Relaxed surfaces of Sc7V9O24 (P1)

Miller indices refer to the conventional cell with roughly a = 8.3 Å, b = 8.3 Å, c = 8.3 Å, alpha = 109.8°, beta = 109.6°, gamma = 108.6°. A slab's termination, or an adsorbate's site, needn't be the most stable one. Unless it was free, the lattice is the bulk crystal's, which may come from another functional.

A (11-3) slab with CO added as an adsorbate (CO73Sc21V27, net moment 54 μB), relaxed in r2SCAN+U with the first 40 atoms held:
122
Lattice="13.4706 0 0 -6.6841 11.8056 0 0 0 22.4366" pbc="T T F"
O 3.292 6.17 6.248
O 1.642 8.918 6.243
O 4.762 9.004 6.34
O -0.046 5.907 6.445
O 9.739 0.054 6.498
O 8.289 2.923 6.592
O -1.78 3.264 6.617
O 9.703 6.069 6.584
O 6.519 6.327 6.628
O 6.721 0.262 6.699
O 1.278 3.265 6.714
O 8.124 8.673 6.752
Sc 10.113 1.974 6.996
Sc 7.977 4.966 6.98
Sc -1.871 5.324 7.016
V 4.832 5.46 7.11
Sc 0.141 7.848 7.067
V 3.201 8.061 7.085
V 4.567 10.79 7.115
V 6.6 2.103 7.169
V -0.242 2.234 7.227
Sc 1.762 5.216 7.223
V -3.659 7.921 7.224
V 6.265 8.172 7.335
Sc 1.507 10.698 7.263
O 1.37 0.855 7.511
O 4.548 1.344 7.521
V 2.819 2.333 7.462
O -3.214 10.064 7.539
Sc -5.236 10.606 7.469
V -1.55 11.19 7.468
O 6.163 4.017 7.717
O 11.834 0.856 7.805
O -1.795 7.342 7.842
O 3.511 4.131 7.902
O -0.326 9.709 7.896
O 6.26 10.239 7.977
O 1.644 7.136 8.178
O 4.623 7.131 8.219
O 3.215 9.851 8.22
O 9.834 2.228 8.962
O -1.991 4.908 9.004
O 8.42 5.016 8.957
O 6.737 1.895 9.162
O -0.21 2.443 9.228
O -3.871 7.91 9.199
O 2.84 2.154 9.444
O 1.346 4.722 9.371
O 6.787 8.081 9.358
O -1.743 11.23 9.436
O 1.291 11.169 9.402
O -5.082 10.724 9.46
V 11.575 1.336 9.737
Sc 4.785 1.442 9.746
Sc 6.723 3.935 9.726
Sc -3.231 9.828 9.734
Sc 1.169 0.949 9.753
V -2.109 6.907 9.773
V 3.154 4.058 9.947
V -0.181 9.977 9.93
V 6.501 9.975 9.938
V 9.921 4.055 9.966
V -0.432 4.211 10.107
V 5.083 7.19 10.095
V 2.918 10.103 10.119
Sc 8.429 1.203 10.17
Sc 1.509 6.667 10.156
Sc 8.198 6.779 10.168
O 3.492 6.014 10.438
O 1.451 8.734 10.399
O 4.639 9.126 10.425
O 12.89 0.11 10.5
O -1.665 8.704 10.516
O 4.928 3.391 10.568
O -0.47 6.247 10.633
O 10.193 0.14 10.656
O 6.386 5.787 10.651
O 11.356 3.057 10.895
O 8.313 3.227 10.94
O 10.017 5.915 10.919
O 4.632 0.993 11.719
O 1.636 1.052 11.728
O -3.532 10.19 11.713
O 6.804 9.759 11.897
O -0.115 10.327 11.864
O 2.855 3.963 11.985
O 0.057 4.169 12.026
O 8.092 0.739 12.19
O 7.996 7.273 12.171
Sc 3.533 5.826 12.448
O 1.68 6.734 12.373
Sc 1.181 8.806 12.396
Sc 4.841 9.332 12.418
O 2.843 9.963 12.392
O 5.025 7.3 12.451
V 4.592 2.913 12.61
V -0.401 6.063 12.634
V -1.839 9.268 12.558
Sc 0.003 0.014 12.673
V 9.993 0.229 12.677
V 6.589 5.896 12.668
V 6.173 0.316 12.765
Sc 1.48 2.743 12.839
V -1.711 3.212 12.791
V 9.723 6.183 12.826
Sc -4.861 9.204 12.832
V 3.167 0.139 12.873
Sc 8.201 2.848 12.922
O -0.533 7.913 13.13
O 10.121 2.116 13.229
O 5.153 4.754 13.185
O 8.211 4.911 13.244
O -2.041 5.16 13.224
O -0.38 1.96 13.338
O 6.308 2.19 13.3
O -3.266 7.997 13.289
O 4.926 11.222 13.258
O -1.88 10.969 13.56
O 3.231 1.977 13.665
O -5.098 11.024 13.707
C 1.697 3.613 15.186
O 1.97 3.732 16.269
